Relaxed structures: R-3 SbI3(10-11) on I-42m Zr3GeO8(001)

2 cells of SbI3(10-11) on 4 of Zr3GeO8(001), with [1-210] along [110]; the film is strained by −2.1% and −4.7% in the plane and +2.4% along its normal. The learned potential PET-MAD placed the film on the substrate, for up to three pairs of terminations. DFT then relaxed up to 6 Å on each side of the interface, with the rest of the substrate held and the rest of the film rigid, and the same atoms of each slab alone.

The interface (16 Ge, 36 I, 128 O, 12 Sb and 48 Zr atoms), relaxed in r2SCAN+rVV10:
240
Lattice="5.0088 5.0088 0 -10.0177 10.0177 0 0 0 53.76" pbc="T T F"
O 1.163 1.177 7.05
O -1.17 3.853 7.051
O 3.839 3.853 7.051
O -3.845 6.186 7.05
O 1.164 6.186 7.05
O -6.179 8.861 7.051
O -1.17 8.862 7.051
O -3.845 11.195 7.05
Zr -0.005 2.514 8.008
Zr -2.511 5.018 8.008
Zr 2.498 5.018 8.008
Zr -5.014 7.523 8.008
Zr -0.005 7.523 8.008
Zr -7.52 10.027 8.008
Zr -2.511 10.027 8.008
Zr -5.014 12.532 8.008
O -1.504 1.508 8.9
O -3.507 3.511 8.899
O 1.502 3.511 8.899
O -6.513 6.516 8.9
O -1.504 6.516 8.9
O -8.515 8.52 8.899
O -3.507 8.52 8.899
O -6.513 11.525 8.9
O 1.074 1.077 9.726
O -1.073 3.934 9.725
O 3.936 3.934 9.725
O -3.935 6.085 9.726
O 1.074 6.085 9.726
O -6.082 8.943 9.725
O -1.073 8.943 9.725
O -3.935 11.094 9.726
Ge 0 0 10.637
Zr -2.505 2.506 10.612
Zr 2.503 2.506 10.612
Ge -5.009 5.009 10.637
Ge 0 5.009 10.637
Zr -7.514 7.514 10.612
Zr -2.505 7.514 10.612
Ge -5.009 10.018 10.637
O -1.078 1.078 11.548
O -3.929 3.932 11.549
O 1.079 3.932 11.549
O -6.087 6.087 11.548
O -1.078 6.087 11.548
O -8.938 8.941 11.549
O -3.929 8.941 11.549
O -6.087 11.096 11.548
O 1.519 1.519 12.292
O -1.519 3.49 12.292
O 3.49 3.49 12.292
O -3.49 6.528 12.292
O 1.519 6.528 12.292
O -6.528 8.499 12.292
O -1.519 8.499 12.292
O -3.49 11.537 12.292
Zr 0 2.504 13.244
Zr -2.504 5.009 13.244
Zr 2.504 5.009 13.244
Zr -5.009 7.513 13.244
Zr 0 7.513 13.244
Zr -7.513 10.018 13.244
Zr -2.504 10.018 13.244
Zr -5.009 12.522 13.244
O -0.985 0.985 14.195
O -4.023 4.023 14.195
O 0.985 4.023 14.195
O -5.994 5.994 14.195
O -0.986 5.994 14.195
O -9.032 9.032 14.195
O -4.023 9.032 14.195
O -5.994 11.003 14.195
O 1.435 1.435 14.92
O -1.435 3.573 14.92
O 3.573 3.573 14.92
O -3.573 6.444 14.92
O 1.435 6.444 14.92
O -6.444 8.582 14.92
O -1.435 8.582 14.92
O -3.573 11.453 14.92
Zr 0 0 15.857
Ge -2.504 2.504 15.857
Ge 2.504 2.504 15.857
Zr -5.009 5.009 15.857
Zr 0 5.009 15.857
Ge -7.513 7.513 15.857
Ge -2.504 7.513 15.857
Zr -5.009 10.018 15.857
O -1.435 1.435 16.794
O -3.573 3.573 16.794
O 1.435 3.573 16.794
O -6.444 6.444 16.794
O -1.435 6.444 16.794
O -8.582 8.582 16.794
O -3.573 8.582 16.794
O -6.444 11.453 16.794
O 0.986 0.986 17.519
O -0.986 4.023 17.519
O 4.023 4.023 17.519
O -4.023 5.994 17.519
O 0.985 5.994 17.519
O -5.994 9.032 17.519
O -0.986 9.032 17.519
O -4.023 11.003 17.519
Zr 0 2.504 18.471
Zr -2.504 5.009 18.471
Zr 2.504 5.009 18.471
Zr -5.009 7.513 18.471
Zr 0 7.513 18.471
Zr -7.513 10.018 18.471
Zr -2.504 10.018 18.471
Zr -5.009 12.522 18.471
O -1.519 1.519 19.422
O -3.49 3.49 19.422
O 1.519 3.49 19.422
O -6.528 6.528 19.422
O -1.519 6.528 19.422
O -8.499 8.499 19.422
O -3.49 8.499 19.422
O -6.528 11.537 19.422
O 1.069 1.069 20.147
O -1.069 3.94 20.147
O 3.94 3.94 20.147
O -3.94 6.078 20.147
O 1.069 6.078 20.147
O -6.078 8.949 20.147
O -1.069 8.949 20.147
O -3.94 11.087 20.147
Ge 0 0 21.084
Zr -2.504 2.504 21.084
Zr 2.504 2.504 21.084
Ge -5.009 5.009 21.084
Ge 0 5.009 21.084
Zr -7.513 7.513 21.084
Zr -2.504 7.513 21.084
Ge -5.009 10.018 21.084
O 1.072 3.935 21.998
O -6.075 6.081 22.004
O -1.063 6.09 21.993
O 3.947 6.069 22.038
O -3.935 8.944 21.994
O 1.075 8.941 22
O -6.085 11.089 22.001
O -3.94 13.951 21.998
O -3.499 11.546 22.747
O 1.51 1.54 22.777
O -1.536 3.483 22.793
O 3.465 3.497 22.801
O -3.49 6.536 22.78
O 1.532 6.542 22.803
O -6.545 8.501 22.758
O -1.538 8.496 22.778
Zr 0.009 2.518 23.728
Zr -2.553 4.976 23.712
Zr 2.497 5.004 23.746
Zr -5.002 7.513 23.7
Zr 0.001 7.514 23.705
Zr -7.516 10.012 23.671
Zr -2.549 9.989 23.697
Zr -4.984 12.541 23.672
O -4.206 9.181 24.545
O 0.837 4.171 24.58
O -1.096 6.068 24.579
O -9.184 9.199 24.551
O 0.805 9.176 24.588
O -6.118 11.145 24.58
O -1.139 11.124 24.6
O -1.117 1.127 24.723
O -3.725 11.564 25.445
O 1.286 1.59 25.527
O -3.822 6.637 25.538
O -6.609 8.768 25.463
O -1.677 8.784 25.525
O -1.637 3.746 25.557
O 3.438 3.771 25.595
O 1.201 6.642 25.572
Zr -5.174 10.173 26.221
Zr -0.023 0.069 26.264
Zr -0.177 5.138 26.287
Zr -0.225 10.173 26.293
Ge -2.611 12.614 26.386
Ge 2.358 2.656 26.524
Ge -2.713 7.684 26.509
Ge 2.218 7.773 26.524
O -1.569 6.457 27.092
O -3.793 13.716 27.082
O 1.209 3.841 27.18
O -3.893 3.927 27.245
O -6.489 6.546 27.19
O -3.941 8.833 27.2
O -6.463 11.506 27.179
O 3.21 6.725 27.55
I 0.931 0.987 29.03
I -1.287 8.761 29.19
I -1.066 4.791 29.661
Sb -1.624 1.89 29.778
I -3.605 12.287 29.916
Sb -3.793 9.335 30.361
I 2.862 3.964 30.768
I -4.47 6.49 30.991
I 1.012 7.658 32.029
I -6.481 10.241 31.966
Sb 0.531 4.811 32.414
Sb -6.979 7.472 32.451
I -0.255 1.867 32.606
I -2.613 9.411 32.917
I -2.013 5.469 34.05
I -4.503 13.084 33.995
I 2.05 4.769 34.976
I -5.463 7.273 34.976
I 0.084 8.442 36.09
I -7.429 10.946 36.09
Sb -0.429 5.562 36.549
Sb -7.942 8.067 36.549
I -0.905 2.638 37.16
I -3.41 10.152 37.16
I -2.868 6.391 38.108
I -5.373 13.904 38.108
Sb -3.344 3.471 38.717
Sb -5.848 10.985 38.717
I 1.149 5.602 39.177
I -6.364 8.106 39.177
I 1.687 1.762 40.29
I -0.818 9.275 40.29
I -1.774 3.584 41.272
I -4.278 11.098 41.272
I 3.799 4.742 42.495
I -3.715 7.247 42.495
Sb 0.688 9.128 42.899
Sb -6.825 11.633 42.899
I 0.238 6.367 43.31
I -7.275 8.871 43.31
I 0.776 2.64 44.371
I -1.729 10.153 44.371
Sb -2.483 7.274 45.029
Sb -4.987 14.788 45.029
I -2.772 4.299 45.502
I -5.277 11.812 45.502
I 2.914 5.495 46.644
I -4.6 7.999 46.644

The strained slab of R-3 SbI3(10-11) alone (36 I and 12 Sb atoms), relaxed in r2SCAN+rVV10:
48
Lattice="5.0088 5.0088 0 -10.0177 10.0177 0 0 0 32" pbc="T T F"
I 0.824 1.116 6.994
I -1.685 8.629 6.992
I -1.021 4.8 8.14
I -3.525 12.31 8.14
Sb -1.29 1.829 8.617
Sb -3.798 9.339 8.618
I 2.945 3.952 9.266
I -4.569 6.454 9.268
I 1 7.738 10.327
I -6.519 10.239 10.325
Sb 0.538 4.977 10.745
Sb -6.977 7.479 10.746
I -0.06 1.849 11.148
I -2.568 9.36 11.149
I -2.007 5.516 12.39
I -4.513 13.028 12.391
I 2.054 4.813 13.34
I -5.459 7.317 13.34
I 0.088 8.485 14.454
I -7.426 10.99 14.454
Sb -0.425 5.606 14.913
Sb -7.939 8.11 14.913
I -0.902 2.682 15.524
I -3.406 10.195 15.524
I -2.865 6.435 16.471
I -5.369 13.948 16.471
Sb -3.34 3.515 17.08
Sb -5.845 11.028 17.08
I 1.152 5.646 17.541
I -6.361 8.15 17.541
I 1.69 1.805 18.653
I -0.814 9.319 18.653
I -1.77 3.628 19.636
I -4.275 11.141 19.636
I 3.802 4.786 20.859
I -3.711 7.29 20.859
Sb 0.692 9.172 21.263
Sb -6.822 11.676 21.263
I 0.241 6.411 21.674
I -7.272 8.915 21.674
I 0.779 2.684 22.735
I -1.725 10.197 22.735
Sb -2.479 7.318 23.392
Sb -4.984 14.831 23.392
I -2.769 4.343 23.866
I -5.273 11.856 23.866
I 2.917 5.539 25.008
I -4.596 8.043 25.008

The interface (16 Ge, 36 I, 128 O, 12 Sb and 48 Zr atoms), relaxed in r2SCAN+rVV10:
240
Lattice="5.0088 5.0088 0 -10.0177 10.0177 0 0 0 53.76" pbc="T T F"
O 1.334 1.342 7.122
O -1.346 3.671 7.121
O 3.663 3.671 7.121
O -3.675 6.351 7.122
O 1.334 6.351 7.122
O -6.355 8.68 7.121
O -1.346 8.68 7.121
O -3.675 11.36 7.122
Ge 2.499 2.505 7.827
Ge -2.51 7.514 7.827
Ge 2.499 7.514 7.827
Ge -2.51 12.523 7.827
Zr -0.006 5.011 8.058
Zr 5.003 5.011 8.058
Zr -5.014 10.02 8.058
Zr -0.006 10.02 8.058
O 1.418 3.585 8.79
O -1.429 6.434 8.789
O 3.58 6.434 8.789
O -3.591 8.594 8.79
O 1.418 8.594 8.79
O -6.438 11.442 8.789
O -1.429 11.442 8.789
O -3.591 13.602 8.79
O 0.961 0.966 9.724
O -0.971 4.044 9.723
O 4.038 4.044 9.723
O -4.048 5.975 9.724
O 0.961 5.975 9.724
O -5.98 9.053 9.723
O -0.971 9.053 9.723
O -4.048 10.984 9.724
Zr -0.002 2.507 10.614
Zr -2.508 5.012 10.614
Zr 2.501 5.012 10.614
Zr -5.01 7.516 10.614
Zr -0.002 7.516 10.614
Zr -7.517 10.021 10.614
Zr -2.508 10.021 10.614
Zr -5.01 12.525 10.614
O -1.531 1.532 11.544
O -3.479 3.48 11.543
O 1.53 3.48 11.543
O -6.539 6.541 11.544
O -1.531 6.541 11.544
O -8.488 8.489 11.543
O -3.479 8.489 11.543
O -6.539 11.55 11.544
O 1.069 1.069 12.306
O -1.069 3.94 12.306
O 3.94 3.94 12.306
O -3.94 6.078 12.306
O 1.069 6.078 12.306
O -6.078 8.949 12.306
O -1.069 8.949 12.306
O -3.94 11.087 12.306
Ge 0 0 13.243
Zr -2.504 2.504 13.243
Zr 2.504 2.504 13.243
Ge -5.009 5.009 13.243
Ge 0 5.009 13.243
Zr -7.513 7.513 13.243
Zr -2.504 7.513 13.243
Ge -5.009 10.018 13.243
O -1.069 1.069 14.18
O -3.94 3.94 14.18
O 1.069 3.94 14.18
O -6.078 6.078 14.18
O -1.069 6.078 14.18
O -8.949 8.949 14.18
O -3.94 8.949 14.18
O -6.078 11.087 14.18
O 1.519 1.519 14.905
O -1.519 3.49 14.905
O 3.49 3.49 14.905
O -3.49 6.528 14.905
O 1.519 6.528 14.905
O -6.528 8.499 14.905
O -1.519 8.499 14.905
O -3.49 11.537 14.905
Zr 0 2.504 15.857
Zr -2.504 5.009 15.857
Zr 2.504 5.009 15.857
Zr -5.009 7.513 15.857
Zr 0 7.513 15.857
Zr -7.513 10.018 15.857
Zr -2.504 10.018 15.857
Zr -5.009 12.522 15.857
O -0.985 0.985 16.808
O -4.023 4.023 16.808
O 0.985 4.023 16.808
O -5.994 5.994 16.808
O -0.986 5.994 16.808
O -9.032 9.032 16.808
O -4.023 9.032 16.808
O -5.994 11.003 16.808
O 1.435 1.435 17.534
O -1.435 3.573 17.534
O 3.573 3.573 17.534
O -3.573 6.444 17.534
O 1.435 6.444 17.534
O -6.444 8.582 17.534
O -1.435 8.582 17.534
O -3.573 11.453 17.534
Zr 0 0 18.47
Ge -2.504 2.504 18.47
Ge 2.504 2.504 18.47
Zr -5.009 5.009 18.47
Zr 0 5.009 18.47
Ge -7.513 7.513 18.47
Ge -2.504 7.513 18.47
Zr -5.009 10.018 18.47
O -1.435 1.435 19.407
O -3.573 3.573 19.407
O 1.435 3.573 19.407
O -6.444 6.444 19.407
O -1.435 6.444 19.407
O -8.582 8.582 19.407
O -3.573 8.582 19.407
O -6.444 11.453 19.407
O 0.986 0.986 20.132
O -0.986 4.023 20.132
O 4.023 4.023 20.132
O -4.023 5.994 20.132
O 0.985 5.994 20.132
O -5.994 9.032 20.132
O -0.986 9.032 20.132
O -4.023 11.003 20.132
Zr 0 2.504 21.084
Zr -2.504 5.009 21.084
Zr 2.504 5.009 21.084
Zr -5.009 7.513 21.084
Zr 0 7.513 21.084
Zr -7.513 10.018 21.084
Zr -2.504 10.018 21.084
Zr -5.009 12.522 21.084
O -1.51 1.514 22.038
O 1.527 3.481 22.027
O -6.518 6.522 22.041
O -1.532 6.54 22.023
O -3.492 8.507 22.03
O 1.521 8.493 22.03
O -6.532 11.533 22.023
O -3.494 13.504 22.034
O 1.071 1.086 22.789
O -1.082 3.942 22.766
O -3.935 6.105 22.778
O 1.087 6.071 22.764
O -6.105 8.94 22.761
O -1.074 8.931 22.788
O -3.909 11.087 22.768
O -6.085 13.928 22.774
Ge -5.01 10.013 23.638
Zr -2.498 2.499 23.715
Zr 2.502 2.502 23.724
Ge -5.012 5.02 23.672
Ge 0.004 5.005 23.68
Zr -2.509 7.522 23.724
Zr -2.502 12.515 23.736
Ge -5.01 15.012 23.668
O -6.038 11.129 24.54
O 1.053 3.903 24.591
O -3.895 3.986 24.575
O 3.901 6.014 24.597
O -1.053 6.12 24.57
O -3.993 8.907 24.566
O -8.932 8.956 24.588
O -1.081 11.067 24.611
O -1.475 3.493 25.4
O 1.499 6.51 25.398
O -6.57 8.529 25.441
O 1.473 1.496 25.487
O -3.488 6.581 25.472
O -1.49 8.53 25.481
O -3.452 11.478 25.466
O -6.539 13.454 25.467
Zr -2.671 4.876 26.265
Zr 2.69 5.145 26.294
Zr -0.127 7.317 26.337
Zr -4.854 7.823 26.31
Zr -5.182 12.195 26.294
Zr 0.146 2.714 26.384
Zr -7.828 9.821 26.374
Zr -2.201 10.198 26.419
O -1.229 5.898 27.213
O -6.251 10.808 27.237
O -1.149 1.398 27.329
O 1.266 4.117 27.253
O -5.915 6.436 27.287
O 1.138 8.653 27.251
O -3.749 9.167 27.327
O -4.151 13.627 27.253
I -1.079 8.666 29.162
I -8.469 11.288 29.16
I -3.19 12.265 29.989
I -0.692 4.767 30.064
Sb -1.008 1.757 30.303
Sb -3.608 9.274 30.262
I 3.372 3.939 31.035
I -4.21 6.415 30.988
I 1.421 7.644 32.122
I -6.131 10.125 32.152
Sb 0.886 4.866 32.571
Sb -6.633 7.334 32.569
I -2.366 9.285 32.822
I 0.196 1.799 32.868
I -1.615 5.436 34.175
I -4.13 12.93 34.187
I 2.443 4.649 35.161
I -5.07 7.153 35.161
I 0.476 8.321 36.275
I -7.037 10.826 36.275
Sb -0.037 5.442 36.735
Sb -7.55 7.946 36.735
I -0.513 2.518 37.345
I -3.017 10.031 37.345
I -2.476 6.271 38.293
I -4.98 13.784 38.293
Sb -2.951 3.351 38.902
Sb -5.456 10.864 38.902
I 1.541 5.481 39.362
I -5.972 7.986 39.362
I -0.425 9.155 40.475
I -7.938 11.659 40.475
I -1.381 3.464 41.458
I -3.886 10.977 41.458
I 4.191 4.622 42.681
I -3.322 7.127 42.681
Sb -3.928 3.999 43.084
Sb -6.433 11.512 43.084
I 0.63 6.247 43.496
I -6.883 8.751 43.496
I 1.168 2.52 44.556
I -1.336 10.033 44.556
Sb -2.091 7.154 45.214
Sb -9.604 9.659 45.214
I -2.38 4.179 45.687
I -4.884 11.692 45.687
I 3.306 5.375 46.83
I -4.207 7.879 46.83

The interface (16 Ge, 36 I, 128 O, 12 Sb and 48 Zr atoms), relaxed in r2SCAN+rVV10:
240
Lattice="5.0088 5.0088 0 -10.0177 10.0177 0 0 0 53.76" pbc="T T F"
O 1.163 1.177 6.517
O -1.17 3.853 6.518
O 3.839 3.853 6.518
O -3.845 6.186 6.517
O 1.164 6.186 6.517
O -6.179 8.861 6.518
O -1.17 8.862 6.518
O -3.845 11.195 6.517
Zr -0.005 2.514 7.475
Zr -2.511 5.018 7.474
Zr 2.498 5.018 7.474
Zr -5.014 7.523 7.475
Zr -0.005 7.523 7.475
Zr -7.52 10.027 7.474
Zr -2.511 10.027 7.474
Zr -5.014 12.532 7.475
O -1.504 1.508 8.367
O -3.507 3.511 8.365
O 1.502 3.511 8.365
O -6.513 6.516 8.367
O -1.504 6.516 8.367
O -8.515 8.52 8.365
O -3.507 8.52 8.365
O -6.513 11.525 8.367
O 1.074 1.077 9.193
O -1.073 3.934 9.192
O 3.936 3.934 9.192
O -3.935 6.085 9.193
O 1.074 6.085 9.193
O -6.082 8.943 9.192
O -1.073 8.943 9.192
O -3.935 11.094 9.193
Ge 0 0 10.103
Zr -2.505 2.506 10.079
Zr 2.503 2.506 10.079
Ge -5.009 5.009 10.103
Ge 0 5.009 10.103
Zr -7.514 7.514 10.079
Zr -2.505 7.514 10.079
Ge -5.009 10.018 10.103
O -1.078 1.078 11.015
O -3.929 3.932 11.016
O 1.079 3.932 11.016
O -6.087 6.087 11.015
O -1.078 6.087 11.015
O -8.938 8.941 11.016
O -3.929 8.941 11.016
O -6.087 11.096 11.015
O 1.519 1.519 11.759
O -1.519 3.49 11.759
O 3.49 3.49 11.759
O -3.49 6.528 11.759
O 1.519 6.528 11.759
O -6.528 8.499 11.759
O -1.519 8.499 11.759
O -3.49 11.537 11.759
Zr 0 2.504 12.71
Zr -2.504 5.009 12.71
Zr 2.504 5.009 12.71
Zr -5.009 7.513 12.71
Zr 0 7.513 12.71
Zr -7.513 10.018 12.71
Zr -2.504 10.018 12.71
Zr -5.009 12.522 12.71
O -0.985 0.985 13.662
O -4.023 4.023 13.662
O 0.985 4.023 13.662
O -5.994 5.994 13.662
O -0.986 5.994 13.662
O -9.032 9.032 13.662
O -4.023 9.032 13.662
O -5.994 11.003 13.662
O 1.435 1.435 14.387
O -1.435 3.573 14.387
O 3.573 3.573 14.387
O -3.573 6.444 14.387
O 1.435 6.444 14.387
O -6.444 8.582 14.387
O -1.435 8.582 14.387
O -3.573 11.453 14.387
Zr 0 0 15.324
Ge -2.504 2.504 15.324
Ge 2.504 2.504 15.324
Zr -5.009 5.009 15.324
Zr 0 5.009 15.324
Ge -7.513 7.513 15.324
Ge -2.504 7.513 15.324
Zr -5.009 10.018 15.324
O -1.435 1.435 16.261
O -3.573 3.573 16.261
O 1.435 3.573 16.261
O -6.444 6.444 16.261
O -1.435 6.444 16.261
O -8.582 8.582 16.261
O -3.573 8.582 16.261
O -6.444 11.453 16.261
O 0.986 0.986 16.986
O -0.986 4.023 16.986
O 4.023 4.023 16.986
O -4.023 5.994 16.986
O 0.985 5.994 16.986
O -5.994 9.032 16.986
O -0.986 9.032 16.986
O -4.023 11.003 16.986
Zr 0 2.504 17.938
Zr -2.504 5.009 17.938
Zr 2.504 5.009 17.938
Zr -5.009 7.513 17.938
Zr 0 7.513 17.938
Zr -7.513 10.018 17.938
Zr -2.504 10.018 17.938
Zr -5.009 12.522 17.938
O -1.519 1.519 18.889
O -3.49 3.49 18.889
O 1.519 3.49 18.889
O -6.528 6.528 18.889
O -1.519 6.528 18.889
O -8.499 8.499 18.889
O -3.49 8.499 18.889
O -6.528 11.537 18.889
O 1.069 1.069 19.614
O -1.069 3.94 19.614
O 3.94 3.94 19.614
O -3.94 6.078 19.614
O 1.069 6.078 19.614
O -6.078 8.949 19.614
O -1.069 8.949 19.614
O -3.94 11.087 19.614
Ge 0 0 20.551
Zr -2.504 2.504 20.551
Zr 2.504 2.504 20.551
Ge -5.009 5.009 20.551
Ge 0 5.009 20.551
Zr -7.513 7.513 20.551
Zr -2.504 7.513 20.551
Ge -5.009 10.018 20.551
O -1.068 1.07 21.476
O -3.939 3.947 21.485
O 1.071 3.932 21.462
O -1.074 6.082 21.461
O -3.929 8.951 21.466
O -6.081 11.086 21.471
O -1.074 11.085 21.473
O -3.94 13.953 21.47
O 1.526 1.528 22.242
O -1.536 3.484 22.247
O 1.519 6.535 22.23
O -6.53 8.496 22.232
O -1.524 8.492 22.24
O -3.485 11.556 22.248
O 3.477 3.49 22.266
O -3.491 6.544 22.267
Zr 0.015 2.511 23.169
Zr -2.537 4.986 23.18
Zr 2.501 5.017 23.181
Zr -5.012 7.524 23.185
Zr 0.009 7.511 23.171
Zr -7.496 10.021 23.166
Zr -2.51 10.006 23.15
Zr -4.986 12.562 23.185
O 0.911 4.104 24.038
O -1.04 6.027 24.044
O -4.099 9.122 24.04
O -1.021 1.031 24.092
O -9.098 9.146 24.062
O 0.905 9.085 24.114
O -1.023 11.025 24.075
O -6.031 11.074 24.076
O 1.345 6.497 24.919
O -6.484 8.686 24.919
O 1.339 1.552 24.987
O -1.496 3.652 24.953
O -3.678 6.491 25.041
O -1.537 8.68 24.978
O -3.658 11.537 24.967
O 3.545 3.663 25.056
Zr -0.073 5.066 25.713
Zr -5.039 10.096 25.711
Zr -0.019 0.103 25.791
Zr -0.137 10.084 25.772
Ge 2.467 7.53 25.866
Ge -7.566 7.617 25.888
Ge 2.419 2.602 25.974
Ge -2.58 7.585 25.965
O 1.277 3.807 26.641
O -1.388 6.426 26.613
O -6.403 6.514 26.617
O -3.782 8.738 26.64
O -8.65 8.779 26.641
O 3.536 6.397 26.671
O 1.331 8.596 26.739
O -6.482 11.387 26.673
I -1.172 9.173 28.61
I 0.799 1.23 28.727
Sb 1.187 7.741 29.037
Sb -6.667 10.062 29.142
I -4.282 11.624 29.074
I -1.63 4.497 29.262
I 2.406 4.5 30.491
I -5.05 7.29 30.49
I 0.659 8.06 31.79
I -6.939 10.655 31.826
Sb 0.091 4.779 32.19
Sb -2.406 12.334 32.208
I -0.459 2.142 32.732
I -2.794 9.688 32.724
I -4.996 13.387 33.747
I -2.515 5.885 33.766
I 1.548 5.229 34.663
I -5.965 7.734 34.663
I -0.419 8.902 35.777
I -7.932 11.406 35.777
Sb -0.932 6.022 36.236
Sb -8.445 8.527 36.236
I -1.408 3.099 36.847
I -3.913 10.612 36.847
I 4.142 4.347 37.794
I -3.371 6.851 37.794
Sb -3.846 3.932 38.403
Sb -6.351 11.445 38.403
I 0.646 6.062 38.864
I -6.867 8.566 38.864
I 1.184 2.222 39.976
I -1.32 9.735 39.976
I -2.276 4.045 40.959
I -4.781 11.558 40.959
I 3.22 5.248 41.999
I -4.294 7.753 41.999
Sb -4.756 5.009 42.515
Sb -7.26 12.522 42.515
I -0.284 6.9 43.239
I -7.798 9.404 43.239
I 0.386 3.153 44.158
I -2.119 10.666 44.158
Sb 0.081 0.145 44.891
Sb -2.424 7.658 44.891
I -3.152 4.788 45.147
I -5.657 12.301 45.147
I -1.09 7.743 47.294
I -8.603 10.248 47.294

The strained slab of R-3 SbI3(10-11) alone (36 I and 12 Sb atoms), relaxed in r2SCAN+rVV10:
48
Lattice="5.0088 5.0088 0 -10.0177 10.0177 0 0 0 33.6" pbc="T T F"
I 1.334 7.249 6.829
I -6.198 9.773 6.836
I -1.639 5.206 8.979
I -4.145 12.724 8.982
Sb 2.664 7.336 9.236
Sb -4.856 9.848 9.237
I 2.325 4.336 9.957
I -5.188 6.844 9.955
I 0.512 8.091 10.865
I -7.002 10.597 10.877
Sb -0.042 4.991 11.62
Sb -2.544 12.503 11.621
I -0.511 2.234 12.114
I -3.012 9.744 12.109
I -2.517 5.936 13.168
I -5.021 13.449 13.167
I 1.555 5.25 14.143
I -5.958 7.754 14.143
I -0.411 8.922 15.257
I -7.925 11.427 15.257
Sb -0.924 6.043 15.716
Sb -8.438 8.547 15.716
I -1.401 3.119 16.327
I -3.905 10.632 16.327
I 4.149 4.367 17.274
I -3.364 6.872 17.274
Sb -3.839 3.952 17.883
Sb -6.344 11.465 17.883
I 0.653 6.082 18.344
I -6.86 8.587 18.344
I 1.191 2.242 19.456
I -1.313 9.756 19.456
I -2.269 4.065 20.439
I -4.774 11.578 20.439
I 3.227 5.269 21.479
I -4.286 7.773 21.479
Sb -4.748 5.029 21.995
Sb -7.253 12.542 21.995
I -0.277 6.92 22.719
I -7.79 9.425 22.719
I 0.393 3.173 23.638
I -2.111 10.687 23.638
Sb 0.088 0.165 24.371
Sb -2.416 7.679 24.371
I -3.145 4.809 24.627
I -5.649 12.322 24.627
I -1.082 7.764 26.774
I -8.596 10.268 26.774
